Relaxed structures: R-3m KLuS2(10-14) on F-43m CuBr(110)

2 cells of KLuS2(10-14) on 3 of CuBr(110), with [1-210] along [1-10]; the film is strained by +1.2% and −1.4% in the plane and +0.4% along its normal. The learned potential PET-MAD placed the film on the substrate, for up to three pairs of terminations. DFT then relaxed up to 6 Å on each side of the interface, with the rest of the substrate held and the rest of the film rigid, and the same atoms of each slab alone.

The interface (36 Br, 36 Cu, 14 K, 14 Lu and 28 S atoms), relaxed in r2SCAN+rVV10:
128
Lattice="3.9765 0 0 0 16.8709 0 0 0 56" pbc="T T F"
Br 0.022 3.847 7.029
Br 0.022 9.471 7.029
Br 0.022 15.094 7.029
Cu 2.013 3.304 8.294
Cu 2.013 8.927 8.294
Cu 2.013 14.551 8.294
Cu 0.018 5.019 9.072
Cu 0.018 10.642 9.072
Cu 0.018 16.266 9.072
Br 2.004 1.003 9.173
Br 2.004 6.626 9.173
Br 2.004 12.25 9.173
Cu 1.993 2.685 10.853
Cu 1.993 8.309 10.853
Cu 1.993 13.933 10.853
Br 0.005 4.041 11.276
Br 0.005 9.665 11.276
Br 0.005 15.288 11.276
Cu 0 0 13.107
Br 1.988 1.406 13.107
Cu 0 5.624 13.107
Br 1.988 7.029 13.107
Cu 0 11.247 13.107
Br 1.988 12.653 13.107
Cu 1.988 2.812 15.095
Br 0 4.218 15.095
Cu 1.988 8.435 15.095
Br 0 9.841 15.095
Cu 1.988 14.059 15.095
Br 0 15.465 15.095
Cu 0 0 17.083
Br 1.988 1.406 17.083
Cu 0 5.624 17.083
Br 1.988 7.029 17.083
Cu 0 11.247 17.083
Br 1.988 12.653 17.083
Cu 1.988 2.812 19.071
Br 0 4.218 19.071
Cu 1.988 8.435 19.071
Br 0 9.841 19.071
Cu 1.988 14.059 19.071
Br 0 15.465 19.071
Cu 0 0 21.06
Br 1.988 1.406 21.06
Cu 0 5.624 21.06
Br 1.988 7.029 21.06
Cu 0 11.247 21.06
Br 1.988 12.653 21.06
Cu 1.988 2.812 23.048
Br 0 4.218 23.048
Cu 1.988 8.435 23.048
Br 0 9.841 23.048
Cu 1.988 14.059 23.048
Br 0 15.465 23.048
Br 2.008 6.756 24.893
Br 1.644 12.617 24.901
Cu 3.496 11.2 25.05
Br 1.996 1.424 25.075
Cu 0.007 16.853 25.086
Cu 0.011 5.341 25.273
Cu 2.197 9 25.697
Br 0.201 9.754 26.791
Br 0 15.251 26.941
Cu 2.005 13.872 26.994
Cu 2.045 2.815 27.085
Br 0.054 4.218 27.413
Br 2.108 7.644 28.576
Br 2.136 12.077 28.601
Br 2.05 0.921 28.791
Cu 0.076 16.178 29.222
Cu 0.121 6.707 29.432
Cu 0.154 10.857 29.445
K 2.083 3.966 30.723
S 0.087 15.176 31.174
Lu 2.091 8.114 31.485
S 0.103 10.004 31.493
K 2.083 12.725 31.523
Lu 2.074 0.085 31.566
S 0.102 6.329 31.559
S 0.087 1.849 31.776
S 2.088 8.332 34.126
S 2.08 16.771 34.187
Lu 0.099 10.117 34.33
K 0.094 14.403 34.324
Lu 0.092 1.753 34.383
K 0.095 5.842 34.442
S 2.086 11.93 34.533
S 2.081 3.521 34.604
S 0.096 1.618 37.041
S 0.096 10.054 37.041
Lu 2.083 3.457 37.249
K 2.084 7.673 37.249
Lu 2.083 11.893 37.249
K 2.084 16.109 37.249
S 0.094 5.295 37.459
S 0.094 13.73 37.459
S 2.084 3.397 39.936
S 2.084 11.833 39.936
K 0.096 1.017 40.144
Lu 0.095 5.237 40.144
K 0.096 9.453 40.144
Lu 0.095 13.672 40.144
S 2.082 7.074 40.354
S 2.082 15.509 40.354
S 0.096 5.176 42.83
S 0.096 13.612 42.83
K 2.084 2.796 43.038
Lu 2.083 7.016 43.038
K 2.084 11.232 43.038
Lu 2.083 15.451 43.038
S 0.094 0.417 43.248
S 0.094 8.853 43.248
S 2.084 6.97 45.75
S 2.084 15.406 45.75
Lu 0.094 0.332 45.945
Lu 0.094 8.767 45.945
S 2.083 2.194 46.023
K 0.097 4.612 45.952
S 2.083 10.63 46.023
K 0.097 13.047 45.952
S 0.098 0.42 48.626
Lu 2.081 2.289 48.594
S 0.098 8.855 48.626
Lu 2.081 10.725 48.594
S 0.094 3.958 49.019
K 2.088 6.417 49.017
S 0.094 12.393 49.019
K 2.088 14.853 49.017

The strained slab of R-3m KLuS2(10-14) alone (14 K, 14 Lu and 28 S atoms), relaxed in r2SCAN+rVV10:
56
Lattice="3.9765 0 0 0 16.8709 0 0 0 32" pbc="T T F"
K 2.094 4.051 7.108
S 0.105 6.531 7.124
K 2.094 12.487 7.108
S 0.105 14.967 7.123
S 0.105 1.611 7.521
S 0.105 10.046 7.521
Lu 2.093 8.201 7.557
Lu 2.093 16.637 7.557
S 2.092 8.28 10.113
S 2.092 16.716 10.113
Lu 0.104 1.693 10.211
K 0.104 5.848 10.201
Lu 0.104 10.128 10.211
K 0.104 14.283 10.199
S 2.092 3.475 10.401
S 2.092 11.911 10.401
S 0.103 1.605 12.9
S 0.103 10.04 12.9
Lu 2.091 3.444 13.108
K 2.092 7.66 13.108
Lu 2.091 11.879 13.108
K 2.092 16.095 13.108
S 0.101 5.281 13.318
S 0.101 13.716 13.318
S 2.092 3.384 15.794
S 2.092 11.819 15.794
K 0.103 1.003 16.002
Lu 0.102 5.223 16.002
K 0.103 9.439 16.002
Lu 0.102 13.658 16.002
S 2.09 7.06 16.212
S 2.09 15.495 16.212
S 0.103 5.162 18.689
S 0.103 13.598 18.689
K 2.092 2.782 18.896
Lu 2.091 7.002 18.896
K 2.092 11.218 18.896
Lu 2.091 15.437 18.896
S 0.101 0.403 19.106
S 0.101 8.839 19.106
S 2.092 6.956 21.608
S 2.092 15.392 21.608
Lu 0.102 0.318 21.803
K 0.105 4.598 21.811
Lu 0.102 8.753 21.803
K 0.105 13.033 21.811
S 2.09 2.18 21.882
S 2.09 10.616 21.882
S 0.106 0.406 24.485
Lu 2.089 2.275 24.453
S 0.106 8.841 24.485
Lu 2.089 10.711 24.453
S 0.102 3.944 24.877
K 2.095 6.404 24.876
S 0.102 12.379 24.877
K 2.095 14.839 24.876
